Relaxed structures from a DFT study of the aqueous cleavage of the Sn-O bond of Sn(OH)3-OSi(OH)3 (a cluster model of a silicate of Sn) by H3PO4; 3 further explicit waters

They can include metastable forms and fragments. Learned potentials proposed many of the starting structures.

The reactants' complex (15 H, 14 O, 1 P, 1 Si and 1 Sn atoms, singlet), relaxed in B3LYP-D4 in a continuum of water:
32
pbc="F F F"
O 2.776 1.687 0.033
Si 1.401 2.148 -0.733
O 1.244 1.103 -2.009
O 1.604 3.696 -1.229
O 0.076 2.14 0.18
Sn -1.148 0.825 1.104
O 0.361 0.081 2.212
O -2.451 2.17 1.742
O -1.492 -0.389 -0.452
O 2.095 -1.014 0.697
P 1.702 -2.094 -0.384
O 1.998 -1.413 -1.774
O 2.442 -3.366 -0.259
O 0.149 -2.331 -0.267
O -2.4 -0.575 2.272
O -1.382 -2.96 2.042
O -1.281 0.849 -2.923
H 2.81 0.748 0.301
H 0.351 1.055 -2.437
H 2.361 3.904 -1.796
H 0.061 -0.501 2.93
H -2.201 3.053 1.419
H -1.455 0.072 -1.324
H 1.381 -0.67 1.35
H 1.71 -0.453 -1.875
H -1.795 1.658 -3.075
H -3.341 -0.585 2.029
H -2.06 -1.531 2.212
H -0.734 -2.861 1.312
H -0.857 -3.205 2.82
H -1.44 0.29 -3.701
H -0.486 -1.531 -0.417

The products' complex (15 H, 14 O, 1 P, 1 Si and 1 Sn atoms, singlet), relaxed in B3LYP-D4 in a continuum of water:
32
pbc="F F F"
O 1.474 2.639 -0.448
Si 1.022 2.204 -1.939
O 1.993 0.924 -2.363
O 1.412 3.369 -3.027
O -0.556 1.862 -2.088
Sn -0.974 0.181 1.489
O 0.348 1.711 1.733
O -2.229 0.553 3.019
O -2.008 0.907 -0.105
O 2.783 -0.778 -0.539
P 1.547 -1.533 0.071
O 1.101 -2.63 -1.01
O 1.915 -2.14 1.383
O 0.346 -0.591 0.083
O -1.911 -1.778 1.258
O -1.717 -2.875 -1.086
O 0.178 -0.987 2.984
H 1.023 2.279 0.375
H 1.874 0.514 -3.234
H 0.864 4.167 -3.054
H -0.021 2.419 2.284
H -2.95 1.137 2.735
H 0.912 -1.501 2.526
H 2.542 -0.138 -1.28
H 1.728 -3.36 -1.153
H -1.089 1.492 -1.321
H -2.827 -1.823 1.579
H -1.888 -2.186 0.325
H -2.075 -2.311 -1.79
H -0.746 -2.86 -1.215
H 0.61 -0.42 3.646
H -2.682 1.552 0.163

An intermediate (15 H, 14 O, 1 P, 1 Si and 1 Sn atoms, singlet), relaxed in B3LYP-D4 in a continuum of water:
32
pbc="F F F"
O 2.37 1.462 -1.62
Si 0.774 1.586 -1.96
O 0.352 0.21 -2.767
O 0.566 2.835 -3.002
O -0.134 1.79 -0.637
Sn -0.603 0.694 0.988
O -2.495 0.066 0.15
O -1.447 2.157 2.049
O 1.374 0.973 1.863
O 2.527 -0.572 0.196
P 1.487 -1.663 -0.065
O 1.475 -2.012 -1.627
O 1.681 -2.947 0.686
O 0.06 -1.064 0.213
O -1.079 -0.539 2.689
O -2.255 -0.559 -2.395
O 0.224 -2.735 2.956
H 2.587 0.751 -0.965
H -0.599 -0.055 -2.724
H 0.675 3.738 -2.669
H -3.22 0.706 0.262
H -1.414 2.991 1.553
H 2.014 0.422 1.28
H -2.457 -0.174 -0.83
H 1.127 -1.259 -2.173
H 0.837 -2.707 3.707
H -1.102 -0.077 3.544
H -2.907 -0.13 -2.973
H -0.531 -1.403 2.809
H -2.368 -1.513 -2.547
H 0.795 -2.867 2.15
H 1.686 1.895 1.858

An intermediate (15 H, 14 O, 1 P, 1 Si and 1 Sn atoms, singlet), relaxed in B3LYP-D4 in a continuum of water:
32
pbc="F F F"
O 2.08 2.34 0.097
Si 1.399 1.985 -1.327
O 2.112 0.729 -2.112
O 1.438 3.246 -2.351
O -0.151 1.484 -1.012
Sn -1.052 0.289 0.646
O 0.654 0.785 1.702
O -2.159 1.815 1.335
O -2.572 -0.217 -0.589
O 2.14 -1.271 1.248
P 1.369 -2.033 0.097
O 2.239 -1.87 -1.22
O 1.228 -3.484 0.401
O 0.042 -1.29 -0.146
O -1.642 -1.056 2.243
O -0.984 -3.551 2.048
O -2.091 1.492 -2.626
H 1.669 1.857 0.866
H 2.938 0.886 -2.597
H 1.207 4.132 -2.031
H 0.464 1.038 2.62
H -1.633 2.395 1.908
H -2.5 0.803 -2.04
H 1.66 -0.429 1.547
H 2.237 -0.943 -1.576
H -0.863 1.552 -1.767
H -2.585 -1.026 2.476
H -1.38 -2.043 2.158
H -0.174 -3.633 1.483
H -0.732 -3.909 2.913
H -1.912 1.048 -3.47
H -2.448 -1.12 -0.924
